Relaxed structures: P4/mmm BaNb7O9(001) on I4/mcm CuAl2(110)

6 cells of BaNb7O9(001) on 5 of CuAl2(110), with [010] along [1-10]; the film is strained by +1.1% and −4.7% in the plane and +1.4% along its normal. The learned potential PET-MAD placed the film on the substrate, for up to three pairs of terminations. DFT then relaxed up to 6 Å on each side of the interface, with the rest of the substrate held and the rest of the film rigid, and the same atoms of each slab alone.

The interface (60 Al, 6 Ba, 30 Cu, 42 Nb and 54 O atoms), relaxed in r2SCAN+rVV10:
192
Lattice="0 8.4711 0 -11.9781 4.2355 0 0 0 38.4" pbc="T T F"
Al -0.008 0.748 7.343
Al -9.588 3.498 7.341
Al -4.796 3.498 7.341
Al -0.005 3.498 7.341
Al -7.195 4.984 7.343
Al -2.404 4.984 7.343
Al -7.192 7.733 7.341
Al -2.401 7.733 7.341
Al -9.591 9.219 7.343
Al -4.8 9.219 7.343
Al -2.4 2.121 8.592
Al -9.587 6.357 8.592
Al -4.796 6.357 8.592
Al -0.004 6.357 8.592
Al -7.191 10.592 8.592
Cu -10.784 4.241 9.478
Cu -8.389 4.24 9.48
Cu -5.992 4.241 9.478
Cu -3.598 4.24 9.48
Cu -1.201 4.241 9.478
Cu -10.784 8.476 9.48
Cu -8.388 8.476 9.478
Cu -5.993 8.476 9.48
Cu -3.597 8.476 9.478
Cu -1.202 8.476 9.48
Al -4.797 2.123 10.181
Al -0.005 2.123 10.181
Al -7.192 6.359 10.181
Al -2.401 6.359 10.181
Al -9.588 10.594 10.181
Al -7.189 3.469 11.574
Al -2.398 3.469 11.574
Al -9.586 5.017 11.576
Al -4.794 5.017 11.576
Al -0.003 5.017 11.576
Al -9.585 7.705 11.574
Al -4.793 7.705 11.574
Al -0.002 7.705 11.574
Al -7.19 9.252 11.576
Al -2.399 9.252 11.576
Al -4.791 2.118 12.901
Al 0 2.118 12.901
Al -7.187 6.353 12.901
Al -2.396 6.353 12.901
Al -9.582 10.589 12.901
Cu -10.786 4.242 13.697
Cu -8.39 4.243 13.69
Cu -5.989 4.25 13.688
Cu -3.591 4.238 13.702
Cu -1.198 4.236 13.687
Cu -10.784 8.471 13.702
Cu -8.385 8.458 13.688
Cu -5.985 8.466 13.69
Cu -3.588 8.466 13.697
Cu -1.199 8.472 13.685
Al -2.402 2.117 14.479
Al -9.604 6.353 14.513
Al -4.77 6.356 14.514
Al -11.972 10.592 14.479
Al -7.187 10.59 14.469
Al -0.006 0.754 15.83
Al -9.602 3.485 15.817
Al -4.788 3.475 15.817
Al -0.012 3.464 15.83
Al -7.186 4.988 15.8
Al -2.383 5.009 15.83
Al -7.188 7.719 15.8
Al -2.39 7.719 15.83
Al -9.585 9.234 15.817
Al -4.773 9.224 15.816
Al -2.478 2.115 17.193
Al -11.895 10.591 17.193
Al -7.186 10.589 17.171
Al -9.728 6.35 17.323
Al -4.645 6.356 17.324
Cu -8.416 4.239 17.901
Cu -5.966 4.243 17.905
Cu -1.198 4.235 17.894
Cu -8.408 8.463 17.904
Cu -5.957 8.467 17.9
Cu -1.197 8.47 17.898
Cu -10.799 4.238 18.032
Cu -3.581 4.235 18.016
Cu -10.792 8.472 18.017
Cu -3.574 8.469 18.031
Al -7.187 6.354 18.293
Al -4.885 2.118 18.696
Al -0.231 2.12 18.749
Al -2.164 6.35 18.75
Al -9.487 10.588 18.696
O -5.127 2.115 20.564
O -0.986 2.115 20.561
O -1.404 6.351 20.56
O -9.242 10.586 20.563
O -11.176 4.176 20.703
O -7.184 4.204 20.717
O -3.193 4.176 20.703
Nb -1.196 4.234 20.679
Nb -9.173 4.312 20.671
Nb -5.194 4.316 20.671
O -9.182 6.349 20.694
O -5.187 6.354 20.694
Nb -9.176 8.389 20.671
Nb -5.197 8.393 20.672
O -11.177 8.52 20.702
O -7.186 8.491 20.716
O -3.193 8.521 20.703
Nb -1.195 8.47 20.675
Nb -5.188 2.11 22.649
Nb -9.182 10.588 22.649
Nb -1.185 2.117 22.681
Nb -11.169 4.225 22.749
Nb -3.201 4.229 22.75
Nb -9.181 6.345 22.748
Nb -1.207 6.347 22.681
Nb -5.188 6.355 22.749
Nb -11.169 8.475 22.749
Nb -3.2 8.479 22.749
O -3.189 2.117 22.837
Nb -7.184 4.232 22.756
Nb -7.185 8.472 22.756
O -11.181 10.586 22.837
O -7.185 10.587 22.836
O -11.178 6.35 22.874
O -7.185 6.352 22.879
O -3.191 6.353 22.874
O -5.189 2.116 24.861
O -1.19 2.116 24.863
O -11.179 4.225 24.894
Nb -9.183 4.224 24.882
O -7.185 4.223 24.901
Nb -5.188 4.224 24.888
O -3.192 4.226 24.893
Nb -1.196 4.234 24.874
O -9.181 6.352 24.902
O -5.187 6.351 24.902
O -1.2 6.351 24.863
O -11.178 8.474 24.893
Nb -9.181 8.479 24.888
O -7.185 8.477 24.901
Nb -5.187 8.479 24.882
O -3.191 8.475 24.894
Nb -1.196 8.47 24.881
O -9.179 10.586 24.861
O -3.194 2.116 26.939
O -11.18 6.351 26.939
O -7.187 6.351 26.939
O -3.194 6.351 26.939
O -11.18 10.587 26.939
O -7.187 10.587 26.939
Nb -5.189 2.114 27.029
Nb -1.197 2.114 27.029
Nb -11.176 4.233 27.023
Nb -7.184 4.233 27.023
Nb -3.191 4.233 27.023
Nb -9.182 6.349 27.029
Nb -5.189 6.349 27.029
Nb -1.197 6.349 27.029
Nb -11.176 8.469 27.023
Nb -7.184 8.469 27.023
Nb -3.191 8.469 27.023
Nb -9.182 10.585 27.029
Nb -9.183 4.237 29.048
Nb -5.19 4.237 29.048
Nb -1.197 4.237 29.048
Nb -9.183 8.472 29.048
Nb -5.19 8.472 29.048
Nb -1.197 8.472 29.048
O -5.19 2.119 29.145
O -1.197 2.119 29.145
O -11.178 4.241 29.149
O -7.185 4.241 29.149
O -3.193 4.241 29.149
O -9.182 6.354 29.145
O -5.19 6.354 29.145
O -1.197 6.354 29.145
O -11.178 8.476 29.149
O -7.185 8.476 29.149
O -3.193 8.476 29.149
O -9.182 10.59 29.145
Ba -3.19 2.119 31.046
Ba -11.176 6.355 31.046
Ba -7.183 6.355 31.046
Ba -3.19 6.355 31.046
Ba -11.176 10.59 31.046
Ba -7.183 10.59 31.046
O -9.186 4.235 31.124
O -5.194 4.235 31.124
O -1.201 4.235 31.124
O -9.186 8.47 31.124
O -5.194 8.47 31.124
O -1.201 8.47 31.124

The strained slab of P4/mmm BaNb7O9(001) alone (6 Ba, 42 Nb and 54 O atoms), relaxed in r2SCAN+rVV10:
102
Lattice="0 8.4711 0 -11.9781 4.2355 0 0 0 24" pbc="T T F"
O -5.181 2.103 6.8
O -1.191 2.102 6.8
O -11.171 4.218 6.798
O -7.179 4.22 6.797
O -3.186 4.218 6.798
O -9.173 6.338 6.8
O -5.184 6.338 6.8
O -1.188 6.339 6.8
O -11.172 8.455 6.798
O -7.179 8.453 6.798
O -3.187 8.455 6.798
O -9.176 10.573 6.8
Nb -9.175 4.224 6.901
Nb -5.183 4.224 6.901
Nb -1.19 4.224 6.901
Nb -9.175 8.459 6.901
Nb -5.183 8.459 6.901
Nb -1.19 8.459 6.901
Nb -5.183 2.103 8.813
Nb -1.19 2.1 8.813
Nb -9.176 6.339 8.813
Nb -5.183 6.336 8.813
Nb -1.19 6.339 8.813
Nb -9.175 10.571 8.813
Nb -11.171 4.222 8.878
Nb -7.18 4.222 8.878
Nb -3.186 4.222 8.878
Nb -11.173 8.458 8.878
Nb -7.179 8.458 8.878
Nb -3.187 8.458 8.878
O -3.187 2.104 9.016
O -11.172 6.34 9.018
O -7.179 6.34 9.016
O -3.187 6.34 9.018
O -11.172 10.575 9.016
O -7.179 10.575 9.017
O -5.183 2.104 11.03
O -1.188 2.104 11.029
O -11.172 4.221 11.027
Nb -9.176 4.223 11.049
O -7.179 4.22 11.027
Nb -5.183 4.223 11.043
O -3.187 4.221 11.027
Nb -1.19 4.223 11.049
O -9.176 6.34 11.03
O -5.181 6.34 11.029
O -1.191 6.34 11.03
O -11.172 8.455 11.027
Nb -9.176 8.458 11.042
O -7.179 8.456 11.027
Nb -5.183 8.458 11.048
O -3.187 8.455 11.027
Nb -1.19 8.458 11.042
O -9.173 10.575 11.03
O -3.189 2.105 13.076
O -11.174 6.34 13.076
O -7.182 6.34 13.076
O -3.189 6.34 13.076
O -11.174 10.575 13.076
O -7.182 10.575 13.076
Nb -5.184 2.103 13.165
Nb -1.191 2.103 13.165
Nb -11.171 4.222 13.16
Nb -7.178 4.222 13.16
Nb -3.186 4.222 13.16
Nb -9.177 6.338 13.165
Nb -5.184 6.338 13.165
Nb -1.191 6.338 13.165
Nb -11.171 8.457 13.16
Nb -7.178 8.457 13.16
Nb -3.186 8.457 13.16
Nb -9.177 10.574 13.165
Nb -9.178 4.226 15.185
Nb -5.185 4.226 15.185
Nb -1.192 4.226 15.185
Nb -9.178 8.461 15.185
Nb -5.185 8.461 15.185
Nb -1.192 8.461 15.185
O -5.184 2.107 15.281
O -1.192 2.107 15.281
O -11.173 4.229 15.286
O -7.18 4.229 15.286
O -3.187 4.229 15.286
O -9.177 6.343 15.281
O -5.184 6.343 15.281
O -1.192 6.343 15.281
O -11.173 8.465 15.286
O -7.18 8.465 15.286
O -3.187 8.465 15.286
O -9.177 10.578 15.281
Ba -3.185 2.108 17.183
Ba -11.171 6.343 17.183
Ba -7.178 6.343 17.183
Ba -3.185 6.343 17.183
Ba -11.171 10.579 17.183
Ba -7.178 10.579 17.183
O -9.181 4.223 17.261
O -5.188 4.223 17.261
O -1.196 4.223 17.261
O -9.181 8.459 17.261
O -5.188 8.459 17.261
O -1.196 8.459 17.261

The interface (60 Al, 6 Ba, 30 Cu, 42 Nb and 54 O atoms), relaxed in r2SCAN+rVV10:
192
Lattice="0 8.4711 0 -11.9781 4.2355 0 0 0 38.4" pbc="T T F"
Al -0.008 0.748 7.106
Al -9.588 3.498 7.105
Al -4.796 3.498 7.105
Al -0.005 3.498 7.105
Al -7.195 4.984 7.106
Al -2.404 4.984 7.106
Al -7.192 7.733 7.105
Al -2.401 7.733 7.105
Al -9.591 9.219 7.106
Al -4.8 9.219 7.106
Al -2.4 2.121 8.355
Al -9.587 6.357 8.355
Al -4.796 6.357 8.355
Al -0.004 6.357 8.355
Al -7.191 10.592 8.355
Cu -10.784 4.241 9.241
Cu -8.389 4.24 9.243
Cu -5.992 4.241 9.241
Cu -3.598 4.24 9.243
Cu -1.201 4.241 9.241
Cu -10.784 8.476 9.243
Cu -8.388 8.476 9.241
Cu -5.993 8.476 9.243
Cu -3.597 8.476 9.241
Cu -1.202 8.476 9.243
Al -4.797 2.123 9.944
Al -0.005 2.123 9.944
Al -7.192 6.359 9.944
Al -2.401 6.359 9.944
Al -9.588 10.594 9.944
Al -7.189 3.469 11.337
Al -2.398 3.469 11.337
Al -9.586 5.017 11.339
Al -4.794 5.017 11.339
Al -0.003 5.017 11.339
Al -9.585 7.705 11.337
Al -4.793 7.705 11.337
Al -0.002 7.705 11.337
Al -7.19 9.252 11.339
Al -2.399 9.252 11.339
Al -4.791 2.118 12.664
Al 0 2.118 12.664
Al -7.187 6.353 12.664
Al -2.396 6.353 12.664
Al -9.582 10.589 12.664
Cu -10.783 4.235 13.443
Cu -8.379 4.231 13.447
Cu -10.787 8.478 13.447
Cu -8.382 8.473 13.443
Cu -5.98 4.242 13.464
Cu -3.594 4.237 13.462
Cu -1.207 4.231 13.464
Cu -5.983 8.468 13.463
Cu -3.593 8.472 13.457
Cu -1.204 8.477 13.463
Al -9.582 6.355 14.209
Al -0.009 6.357 14.244
Al -7.179 10.588 14.245
Al -2.42 2.117 14.281
Al -4.767 6.357 14.282
Al -9.584 3.474 15.559
Al -4.781 3.477 15.607
Al -0.002 3.505 15.554
Al -11.968 4.971 15.552
Al -7.183 4.966 15.554
Al -2.402 4.997 15.607
Al -7.195 7.737 15.552
Al -2.409 7.721 15.6
Al -9.579 9.234 15.559
Al -4.776 9.224 15.599
Al -9.582 6.353 16.92
Al -11.928 10.589 17.041
Al -7.229 10.589 17.043
Al -2.586 2.119 17.169
Al -4.594 6.354 17.177
Cu -10.762 4.212 17.679
Cu -8.402 4.207 17.674
Cu -5.972 4.214 17.687
Cu -1.21 4.257 17.686
Cu -1.212 8.448 17.68
Cu -10.759 8.499 17.674
Cu -8.399 8.495 17.678
Cu -5.97 8.493 17.68
Cu -3.591 4.235 17.777
Cu -3.591 8.473 17.78
Al -0.046 2.118 17.972
Al -7.139 6.353 17.967
Al -5.114 2.116 18.791
Al -2.059 6.354 18.791
Al -9.576 10.588 18.773
O -5.393 2.115 20.599
O -1.774 6.354 20.598
O -9.572 10.588 20.595
Ba -11.571 4.327 20.846
Ba -7.566 4.327 20.844
Ba -11.57 8.377 20.846
Ba -7.566 8.377 20.845
O -1.518 2.116 20.947
Ba -3.578 4.231 20.925
O -9.569 6.352 20.948
O -5.642 6.354 20.948
Ba -3.58 8.47 20.928
O -9.568 4.229 22.835
O -5.578 4.228 22.848
O -1.581 4.239 22.848
O -9.57 8.473 22.835
O -5.58 8.475 22.846
O -1.58 8.463 22.846
O -11.57 10.586 22.801
O -7.568 10.586 22.801
Nb -5.568 2.117 22.924
O -3.574 2.116 22.87
Nb -1.572 2.116 22.923
O -7.578 6.349 22.897
O -3.585 6.348 22.87
O -11.56 6.351 22.897
Nb -9.569 6.351 22.925
Nb -5.587 6.351 22.922
Nb -1.592 6.351 22.924
Nb -9.569 10.587 22.89
Nb -9.568 4.211 24.931
Nb -5.577 4.216 24.943
Nb -1.583 4.247 24.943
Nb -9.57 8.487 24.931
Nb -5.577 8.482 24.939
Nb -1.582 8.451 24.939
Nb -11.56 10.588 24.939
Nb -7.578 10.586 24.939
Nb -3.591 2.113 24.983
O -11.564 4.229 25.032
O -7.573 4.23 25.031
O -3.58 4.234 25.031
Nb -11.564 6.35 25.008
Nb -7.573 6.354 25.008
Nb -3.569 6.355 24.984
O -11.564 8.474 25.031
O -7.574 8.474 25.032
O -3.58 8.47 25.035
Nb -5.575 2.118 27.059
O -3.579 2.115 27.103
Nb -1.582 2.118 27.059
O -9.571 4.236 27.09
O -5.578 4.236 27.09
O -1.585 4.236 27.09
O -11.565 6.35 27.103
Nb -9.568 6.353 27.059
O -7.572 6.35 27.103
Nb -5.575 6.353 27.059
O -3.579 6.35 27.103
Nb -1.582 6.353 27.059
O -9.571 8.472 27.09
O -5.578 8.472 27.09
O -1.585 8.472 27.09
O -11.565 10.586 27.103
Nb -9.568 10.589 27.059
O -7.572 10.586 27.103
O -11.565 4.235 29.109
O -7.572 4.235 29.109
O -3.579 4.235 29.109
O -11.565 8.47 29.109
O -7.572 8.47 29.109
O -3.579 8.47 29.109
Nb -3.579 2.116 29.288
Nb -9.568 4.22 29.318
Nb -5.575 4.22 29.318
Nb -1.582 4.22 29.318
Nb -11.564 6.351 29.288
Nb -7.572 6.351 29.288
Nb -3.579 6.351 29.288
Nb -9.568 8.456 29.318
Nb -5.575 8.456 29.318
Nb -1.582 8.456 29.318
Nb -11.564 10.587 29.288
Nb -7.572 10.587 29.288
Nb -5.575 2.123 31.219
Nb -1.582 2.123 31.219
Nb -9.568 6.359 31.219
Nb -5.575 6.359 31.219
Nb -1.582 6.359 31.219
Nb -9.568 10.594 31.219
O -9.57 4.234 31.334
O -5.577 4.234 31.334
O -1.585 4.234 31.334
O -9.57 8.47 31.334
O -5.577 8.47 31.334
O -1.585 8.47 31.334
O -3.58 2.114 31.374
O -11.566 6.349 31.374
O -7.573 6.349 31.374
O -3.58 6.349 31.374
O -11.566 10.585 31.374
O -7.573 10.585 31.374

The strained slab of P4/mmm BaNb7O9(001) alone (6 Ba, 42 Nb and 54 O atoms), relaxed in r2SCAN+rVV10:
102
Lattice="0 8.4711 0 -11.9781 4.2355 0 0 0 24" pbc="T T F"
O -5.566 2.112 6.724
O -1.574 2.112 6.724
O -9.559 6.348 6.724
O -5.567 6.347 6.724
O -1.574 6.348 6.724
O -9.56 10.583 6.724
Ba -11.556 4.229 6.828
Ba -7.563 4.229 6.828
Ba -3.571 4.229 6.828
Ba -11.556 8.465 6.828
Ba -7.564 8.464 6.829
Ba -3.571 8.464 6.828
O -3.571 2.111 8.74
O -9.56 4.229 8.72
O -5.567 4.229 8.72
O -1.574 4.229 8.72
O -11.556 6.347 8.74
O -7.563 6.347 8.74
O -3.571 6.347 8.74
O -9.56 8.465 8.72
O -5.567 8.465 8.72
O -1.574 8.465 8.72
O -11.556 10.582 8.74
O -7.563 10.582 8.74
Nb -5.567 2.112 8.803
Nb -1.574 2.112 8.803
Nb -9.56 6.347 8.803
Nb -5.567 6.347 8.803
Nb -1.574 6.347 8.803
Nb -9.56 10.583 8.803
Nb -9.56 4.229 10.834
Nb -5.567 4.228 10.834
Nb -1.574 4.229 10.834
Nb -9.56 8.462 10.834
Nb -5.567 8.464 10.834
Nb -1.574 8.463 10.834
Nb -3.571 2.112 10.871
O -11.556 4.23 10.921
O -7.563 4.23 10.921
O -3.571 4.23 10.921
Nb -11.556 6.347 10.871
Nb -7.563 6.347 10.871
Nb -3.57 6.347 10.871
O -11.556 8.465 10.921
O -7.563 8.465 10.921
O -3.571 8.465 10.921
Nb -11.556 10.583 10.871
Nb -7.563 10.583 10.871
Nb -5.566 2.113 12.95
Nb -1.573 2.113 12.95
Nb -9.559 6.349 12.95
Nb -5.566 6.349 12.95
Nb -1.573 6.349 12.95
Nb -9.559 10.585 12.95
O -3.57 2.111 12.994
O -9.562 4.232 12.981
O -5.569 4.232 12.981
O -1.576 4.232 12.981
O -11.556 6.346 12.994
O -7.563 6.346 12.994
O -3.57 6.346 12.994
O -9.562 8.468 12.981
O -5.569 8.468 12.981
O -1.576 8.468 12.981
O -11.556 10.582 12.994
O -7.563 10.582 12.994
O -11.555 4.23 15
O -7.563 4.231 15
O -3.57 4.231 15
O -11.555 8.466 15
O -7.563 8.466 15
O -3.57 8.466 15
Nb -3.57 2.112 15.179
Nb -9.559 4.216 15.209
Nb -5.566 4.216 15.209
Nb -1.573 4.216 15.209
Nb -11.555 6.347 15.179
Nb -7.562 6.347 15.179
Nb -3.57 6.347 15.179
Nb -9.559 8.451 15.209
Nb -5.566 8.451 15.209
Nb -1.573 8.451 15.209
Nb -11.555 10.583 15.179
Nb -7.562 10.583 15.179
Nb -5.566 2.119 17.11
Nb -1.573 2.119 17.11
Nb -9.558 6.354 17.11
Nb -5.566 6.354 17.11
Nb -1.573 6.354 17.11
Nb -9.558 10.59 17.11
O -9.561 4.23 17.225
O -5.568 4.23 17.225
O -1.576 4.23 17.225
O -9.561 8.465 17.225
O -5.568 8.465 17.225
O -1.576 8.465 17.225
O -3.571 2.11 17.265
O -11.556 6.345 17.265
O -7.564 6.345 17.265
O -3.571 6.345 17.265
O -11.556 10.581 17.265
O -7.564 10.581 17.265

The interface (60 Al, 6 Ba, 30 Cu, 42 Nb and 54 O atoms), relaxed in r2SCAN+rVV10:
192
Lattice="0 8.4711 0 -11.9781 4.2355 0 0 0 38.4" pbc="T T F"
Al -4.795 2.121 7.369
Al -0.003 2.121 7.369
Al -7.19 6.357 7.369
Al -2.399 6.357 7.369
Al -9.586 10.592 7.369
Cu -10.781 4.237 7.808
Cu -8.384 4.236 7.804
Cu -5.989 4.237 7.808
Cu -3.593 4.236 7.804
Cu -1.198 4.237 7.808
Cu -10.78 8.471 7.804
Cu -8.385 8.473 7.808
Cu -5.988 8.471 7.804
Cu -3.594 8.473 7.808
Cu -1.197 8.471 7.804
Al -2.396 2.119 8.517
Al -9.583 6.355 8.517
Al -4.792 6.355 8.517
Al 0 6.355 8.517
Al -7.187 10.59 8.517
Al -0.001 0.754 9.91
Al -9.584 3.489 9.909
Al -4.793 3.489 9.909
Al -0.002 3.489 9.909
Al -7.188 4.99 9.91
Al -2.397 4.99 9.91
Al -7.188 7.725 9.909
Al -2.397 7.725 9.909
Al -9.584 9.226 9.91
Al -4.792 9.226 9.91
Al -2.395 2.118 11.243
Al -9.582 6.354 11.243
Al -4.791 6.354 11.243
Al 0 6.354 11.243
Al -7.186 10.589 11.243
Cu -10.78 4.236 11.995
Cu -8.385 4.236 11.995
Cu -5.989 4.236 11.995
Cu -3.593 4.236 11.995
Cu -1.198 4.236 11.995
Cu -10.78 8.471 11.995
Cu -8.385 8.471 11.995
Cu -5.989 8.471 11.995
Cu -3.593 8.471 11.995
Cu -1.198 8.471 11.995
Al -4.791 2.118 12.765
Al 0 2.118 12.765
Al -7.187 6.353 12.765
Al -2.396 6.353 12.765
Al -9.582 10.589 12.765
Al -2.416 3.433 14.082
Al -9.582 4.976 14.147
Al -4.817 5.026 14.11
Al -9.548 7.665 14.085
Al -4.765 7.712 14.133
Al -2.372 9.211 14.142
Al -11.966 9.281 14.074
Al -7.146 9.276 14.1
Al -11.969 11.958 14.136
Al -7.197 3.496 14.151
Al -4.821 2.146 15.492
Al -11.949 6.326 15.458
Al -7.127 6.367 15.498
Al -2.369 6.395 15.531
Al -9.553 10.636 15.543
Cu -1.187 4.249 16.135
Cu -3.608 4.288 16.136
Cu -10.744 8.496 16.129
Cu -8.325 8.507 16.146
Cu -10.783 4.233 16.322
Cu -8.392 4.265 16.285
Cu -5.914 8.502 16.259
Cu -3.556 8.494 16.281
Cu -1.163 8.465 16.307
Cu -6.031 4.277 16.352
Al -2.368 2.116 17.055
Al -9.561 6.369 17.074
Al -4.753 6.412 17.351
Al -11.961 10.598 17.375
Al -7.176 10.63 17.356
Al -11.944 7.678 18.079
Al -4.701 3.426 18.157
Al -7.144 7.754 18.196
Al -2.389 4.915 18.265
Al -9.533 9.147 18.27
Al -2.281 7.613 18.456
Al -9.703 11.835 18.479
Al -0.015 0.808 18.678
Al -7.533 5.096 18.73
Al -4.561 9.261 18.724
O -0.014 0.994 20.647
O -7.883 5.235 20.656
Nb -0.017 7.274 20.71
O -2.025 7.358 20.724
O -4.129 9.458 20.654
O -9.984 11.592 20.718
Nb -7.953 3.038 20.751
O -5.988 3.102 20.808
O -2.006 3.083 20.777
Nb -3.988 3.183 20.773
Nb -0.014 3.179 20.783
O -4.024 5.229 20.834
O -0.014 5.233 20.808
O -10 7.315 20.784
O -6.02 7.317 20.826
Nb -4.053 7.263 20.751
Nb -8.018 7.441 20.769
O -7.981 9.476 20.837
Nb -0.017 0.963 22.721
Nb -7.996 5.207 22.728
Nb -4.015 9.439 22.72
Nb -2.013 3.102 22.836
Nb -0.014 5.225 22.839
Nb -9.993 7.34 22.842
Nb -2.018 7.343 22.803
Nb -9.989 11.58 22.797
O -2.015 0.985 22.896
Nb -6.001 3.109 22.859
O -9.995 5.223 22.896
Nb -4.012 5.216 22.864
Nb -6.007 7.34 22.87
Nb -7.995 9.455 22.867
O -6.016 5.225 22.971
O -2.013 5.229 22.95
O -9.994 9.468 22.952
O -5.992 9.462 22.972
O -0.014 0.989 24.943
Nb -8.003 3.123 24.98
O -6.003 3.1 24.999
Nb -4.003 3.093 24.977
O -2.009 3.091 24.985
Nb -0.014 3.103 24.959
O -8.008 5.221 24.956
O -4.005 5.226 25.007
O -0.014 5.23 24.994
O -9.997 7.327 24.987
Nb -8.003 7.322 24.971
O -6.003 7.335 25.004
O -2.009 7.342 24.968
Nb -4.002 7.364 24.975
Nb -0.014 7.36 24.953
O -8.003 9.46 25.008
O -4.002 9.459 24.956
O -9.997 11.58 24.966
O -2.013 0.987 27.036
O -9.998 5.222 27.036
O -6.005 5.222 27.036
O -2.013 5.222 27.036
O -9.998 9.458 27.036
O -6.005 9.458 27.036
Nb -0.015 0.985 27.126
Nb -6.002 3.104 27.12
Nb -2.009 3.104 27.12
Nb -8 5.221 27.126
Nb -4.008 5.221 27.126
Nb -0.015 5.22 27.126
Nb -9.995 7.34 27.12
Nb -6.002 7.34 27.12
Nb -2.009 7.34 27.12
Nb -8 9.456 27.126
Nb -4.008 9.456 27.126
Nb -9.995 11.575 27.12
Nb -8.001 3.108 29.145
Nb -4.008 3.108 29.145
Nb -0.016 3.108 29.145
Nb -8.001 7.343 29.145
Nb -4.008 7.343 29.145
Nb -0.016 7.343 29.145
O -0.015 0.99 29.242
O -6.004 3.112 29.246
O -2.011 3.112 29.246
O -8.001 5.225 29.242
O -4.008 5.225 29.242
O -0.015 5.225 29.242
O -9.996 7.347 29.246
O -6.004 7.347 29.246
O -2.011 7.347 29.246
O -8.001 9.461 29.242
O -4.008 9.461 29.242
O -9.996 11.583 29.246
Ba -2.009 0.99 31.143
Ba -9.994 5.226 31.143
Ba -6.001 5.226 31.143
Ba -2.009 5.226 31.143
Ba -9.994 9.461 31.143
Ba -6.001 9.461 31.143
O -8.005 3.106 31.221
O -4.012 3.106 31.221
O -0.019 3.106 31.221
O -8.005 7.341 31.221
O -4.012 7.341 31.221
O -0.019 7.341 31.221
